Relaxed structures from a DFT study of the rock-salt TiC(001) / bcc W(110) junction

They can include metastable forms and reference structures, such as a clean host or a free molecule. Learned potentials proposed many of the starting structures, and made any amorphous part.

The stack (25 C, 25 Ti and 34 W atoms), relaxed in r2SCAN under constraints:
84
Lattice="4.4046 0 0 -2.2023 10.9552 0 0 0 34" pbc="T T F"
C 0 0 6.5
Ti 2.202 0 6.5
Ti 0 2.191 6.5
C 2.202 2.191 6.5
C 0 4.382 6.5
Ti 2.202 4.382 6.5
Ti 0 6.573 6.5
C 2.202 6.573 6.5
C 0 8.764 6.5
Ti 2.202 8.764 6.5
Ti 0 0 8.648
C 2.202 0 8.648
C 0 2.191 8.648
Ti 2.202 2.191 8.648
Ti 0 4.382 8.648
C 2.202 4.382 8.648
C 0 6.573 8.648
Ti 2.202 6.573 8.648
Ti 0 8.764 8.648
C 2.202 8.764 8.648
C 0 0.015 10.794
Ti 2.202 0.001 10.789
Ti 0 2.191 10.794
C 2.202 2.191 10.834
C 0 4.367 10.794
Ti 2.203 4.381 10.789
Ti 0 6.56 10.775
C 2.202 6.561 10.766
C 0 8.776 10.766
Ti 2.202 8.778 10.775
Ti 2.202 2.191 12.898
C -0.001 6.571 12.885
Ti 2.202 6.575 12.874
Ti 0 8.763 12.874
C 2.203 8.767 12.885
Ti -0.001 0.026 12.96
C 2.203 0.028 12.962
Ti 0.001 4.357 12.96
C 2.202 4.354 12.962
C 0 2.191 13.095
Ti -0.001 6.617 14.912
Ti 2.203 8.72 14.912
Ti 2.202 4.507 15.019
C 2.202 6.613 15.042
C 0 8.724 15.042
Ti 0 10.831 15.019
Ti 0 2.191 15.229
C 0 4.455 15.176
C 2.202 10.883 15.176
C 2.202 2.191 15.754
W 2.201 6.844 17.142
W 0.001 8.493 17.142
W 0.002 5.086 17.233
W 2.2 10.252 17.233
W 2.198 0.826 17.457
W 2.206 3.556 17.457
W 2.204 5.325 19.535
W -0.002 6.882 19.47
W 2.205 8.455 19.47
W -0.002 10.012 19.535
W -0.001 0.63 19.566
W 0.001 3.753 19.566
W 2.202 2.191 19.661
W 2.201 0.61 21.829
W 0 2.191 21.823
W 2.203 3.772 21.829
W 0 5.333 21.788
W 2.202 6.892 21.765
W 0 8.446 21.765
W 2.202 10.005 21.788
W 0 0.626 24.069
W 2.202 2.191 24.069
W 0 3.756 24.069
W 2.202 5.321 24.069
W 0 6.886 24.069
W 2.202 8.451 24.069
W 0 10.016 24.069
W 2.202 0.626 26.336
W 0 2.191 26.336
W 2.202 3.756 26.336
W 0 5.321 26.336
W 2.202 6.886 26.336
W 0 8.451 26.336
W 2.202 10.016 26.336

The stack (25 C, 25 Ti and 35 W atoms), relaxed in r2SCAN under constraints:
85
Lattice="4.4046 0 0 -2.2023 10.9552 0 0 0 34" pbc="T T F"
C 0 0 6.5
Ti 2.202 0 6.5
Ti 0 2.191 6.5
C 2.202 2.191 6.5
C 0 4.382 6.5
Ti 2.202 4.382 6.5
Ti 0 6.573 6.5
C 2.202 6.573 6.5
C 0 8.764 6.5
Ti 2.202 8.764 6.5
Ti 0 0 8.648
C 2.202 0 8.648
C 0 2.191 8.648
Ti 2.202 2.191 8.648
Ti 0 4.382 8.648
C 2.202 4.382 8.648
C 0 6.573 8.648
Ti 2.202 6.573 8.648
Ti 0 8.764 8.648
C 2.202 8.764 8.648
C 0.011 0 10.81
Ti 2.213 0 10.774
Ti 0.002 2.198 10.778
C 2.208 2.184 10.805
C -0.011 4.377 10.78
Ti 2.194 4.382 10.781
Ti -0.008 6.574 10.781
C 2.192 6.578 10.78
C 0.005 8.771 10.804
Ti 2.204 8.758 10.778
Ti 0.041 0.001 12.864
Ti 2.212 2.182 12.91
Ti -0.032 4.385 12.902
C 2.169 4.372 12.918
C -0.033 6.583 12.917
Ti 2.17 6.572 12.901
Ti 0.008 8.773 12.911
C 2.228 0 12.984
C 0.011 2.171 12.963
C 2.213 8.784 12.962
Ti 0.021 2.298 15.012
Ti 2.112 4.428 14.955
Ti -0.091 6.53 14.954
Ti 2.221 8.658 15.01
Ti 0.144 10.952 15.046
C -0.107 4.415 15.102
C 2.095 6.542 15.1
C 2.236 2.215 15.392
C 0.031 8.741 15.384
C 0.042 0.001 15.714
W -0.481 4.672 17.249
W 1.727 6.296 17.246
W 3.62 1.481 17.372
W 1.582 3.081 17.395
W -0.617 7.888 17.392
W 1.423 9.488 17.376
W 1.37 0.01 17.49
W 3.738 3.148 19.624
W 1.571 4.711 19.594
W -0.632 6.261 19.593
W 1.537 7.822 19.624
W 3.684 0.008 19.673
W 1.498 1.592 19.656
W -0.704 9.379 19.656
W 1.513 0.008 21.904
W 3.72 1.582 21.9
W 1.533 3.149 21.891
W -0.658 4.707 21.876
W 1.545 6.263 21.877
W -0.67 7.822 21.891
W 1.518 9.388 21.898
W 3.732 0.008 24.162
W 1.53 1.573 24.162
W 3.732 3.138 24.162
W 1.53 4.703 24.162
W -0.672 6.268 24.162
W 1.53 7.833 24.162
W -0.672 9.398 24.162
W 1.53 0.008 26.43
W 3.732 1.573 26.43
W 1.53 3.138 26.43
W -0.672 4.703 26.43
W 1.53 6.268 26.43
W -0.672 7.833 26.43
W 1.53 9.398 26.43

The stack (25 C, 25 Ti and 35 W atoms), relaxed in r2SCAN under constraints:
85
Lattice="4.4046 0 0 -2.2023 10.9552 0 0 0 34" pbc="T T F"
C 0 0 6.5
Ti 2.202 0 6.5
Ti 0 2.191 6.5
C 2.202 2.191 6.5
C 0 4.382 6.5
Ti 2.202 4.382 6.5
Ti 0 6.573 6.5
C 2.202 6.573 6.5
C 0 8.764 6.5
Ti 2.202 8.764 6.5
Ti 0 0 8.648
C 2.202 0 8.648
C 0 2.191 8.648
Ti 2.202 2.191 8.648
Ti 0 4.382 8.648
C 2.202 4.382 8.648
C 0 6.573 8.648
Ti 2.202 6.573 8.648
Ti 0 8.764 8.648
C 2.202 8.764 8.648
Ti 2.211 0.008 10.775
Ti -0.005 2.194 10.783
C 2.197 2.182 10.786
C -0.014 4.382 10.776
Ti 2.191 4.382 10.781
Ti -0.005 6.57 10.783
C 2.197 6.582 10.786
C 0.011 8.768 10.812
Ti 2.211 8.756 10.775
C -2.191 10.952 10.812
C -0.018 2.171 12.945
Ti 2.181 2.191 12.924
Ti -0.04 4.383 12.888
C 2.161 4.382 12.897
C -0.017 6.593 12.945
Ti 2.181 6.574 12.924
Ti 0.038 8.779 12.875
Ti -2.164 10.941 12.876
C 2.231 8.783 12.991
C 0.029 10.936 12.99
Ti 2.102 4.383 14.931
Ti -0.062 2.297 14.996
Ti -0.062 6.468 14.997
Ti 2.329 0.087 15.057
C 2.129 2.251 15.141
C -0.116 4.382 15.071
C 2.13 6.513 15.14
Ti 2.33 8.678 15.058
C 0.083 8.793 15.686
C -2.118 10.929 15.681
W -0.342 4.38 17.214
W 1.81 2.736 17.271
W 1.811 6.024 17.272
W -0.667 10.546 17.448
W 3.87 1.155 17.464
W -0.533 7.606 17.465
W 1.535 9.166 17.452
W -0.495 2.83 19.615
W 1.717 4.38 19.579
W -0.495 5.929 19.615
W 1.67 1.266 19.664
W 1.669 7.494 19.665
W -0.565 9.065 19.701
W 1.637 10.651 19.699
W 3.879 1.264 21.918
W 1.69 2.826 21.894
W -0.509 4.38 21.883
W 1.69 5.933 21.894
W -0.526 7.495 21.918
W 1.665 9.068 21.925
W -0.537 10.647 21.925
W 1.679 1.249 24.179
W -0.523 2.814 24.179
W 1.679 4.38 24.179
W -0.523 5.945 24.179
W 1.679 7.51 24.179
W -0.523 9.075 24.179
W 1.679 10.64 24.179
W 3.882 1.249 26.447
W 1.679 2.814 26.447
W -0.523 4.38 26.447
W 1.679 5.945 26.447
W -0.523 7.51 26.447
W 1.679 9.075 26.447
W -0.523 10.64 26.447

One of the parted halves (25 C and 25 Ti atoms), relaxed in r2SCAN with the first 20 atoms held:
50
Lattice="4.4046 0 0 -2.2023 10.9552 0 0 0 34" pbc="T T F"
C 0 0 6.5
Ti 2.202 0 6.5
Ti 0 2.191 6.5
C 2.202 2.191 6.5
C 0 4.382 6.5
Ti 2.202 4.382 6.5
Ti 0 6.573 6.5
C 2.202 6.573 6.5
C 0 8.764 6.5
Ti 2.202 8.764 6.5
Ti 0 0 8.648
C 2.202 0 8.648
C 0 2.191 8.648
Ti 2.202 2.191 8.648
Ti 0 4.382 8.648
C 2.202 4.382 8.648
C 0 6.573 8.648
Ti 2.202 6.573 8.648
Ti 0 8.764 8.648
C 2.202 8.764 8.648
C 0 0.001 10.796
Ti 2.202 0.001 10.792
Ti 0 2.192 10.791
C 2.202 2.192 10.796
C 0 4.383 10.796
Ti 2.202 4.383 10.791
Ti 0 6.574 10.791
C 2.202 6.574 10.796
C 0 8.765 10.796
Ti 2.202 8.765 10.792
Ti 0 0.001 12.928
Ti 2.202 2.192 12.928
Ti 0 4.383 12.928
Ti 2.202 6.574 12.928
Ti 0 8.765 12.928
C 2.202 0.001 12.954
C 0 2.192 12.954
C 2.202 4.383 12.955
C -0.001 6.574 12.954
C 2.202 8.765 12.954
Ti 2.202 0.001 15.012
Ti -0.001 2.192 15.012
Ti 2.202 4.383 15.012
Ti 0 6.575 15.012
Ti 2.202 8.765 15.012
C -0.001 0.001 15.106
C 2.201 2.193 15.107
C -0.001 4.384 15.107
C 2.202 6.575 15.107
C -0.001 8.766 15.107

One of the parted halves (35 W atoms), relaxed in r2SCAN with the first 14 atoms held:
35
Lattice="4.4046 0 0 -2.2023 10.9552 0 0 0 34" pbc="T T F"
W 0 0.626 24.069
W 2.202 2.191 24.069
W 0 3.756 24.069
W 2.202 5.321 24.069
W 0 6.886 24.069
W 2.202 8.451 24.069
W 0 10.016 24.069
W 2.202 0.626 26.336
W 0 2.191 26.336
W 2.202 3.756 26.336
W 0 5.321 26.336
W 2.202 6.886 26.336
W 0 8.451 26.336
W 2.202 10.016 26.336
W 2.203 0.628 17.333
W 0.001 2.193 17.333
W 2.203 3.758 17.333
W 0.001 5.323 17.333
W 2.203 6.888 17.333
W 0.001 8.453 17.333
W 2.203 10.019 17.333
W 0.001 0.627 19.531
W 2.203 2.192 19.531
W 0.001 3.757 19.531
W 2.203 5.322 19.531
W 0.001 6.887 19.531
W 2.203 8.452 19.531
W 0.001 10.017 19.531
W 2.203 0.627 21.8
W 0 2.192 21.8
W 2.203 3.757 21.8
W 0 5.322 21.8
W 2.203 6.887 21.8
W 0 8.452 21.8
W 2.203 10.017 21.8
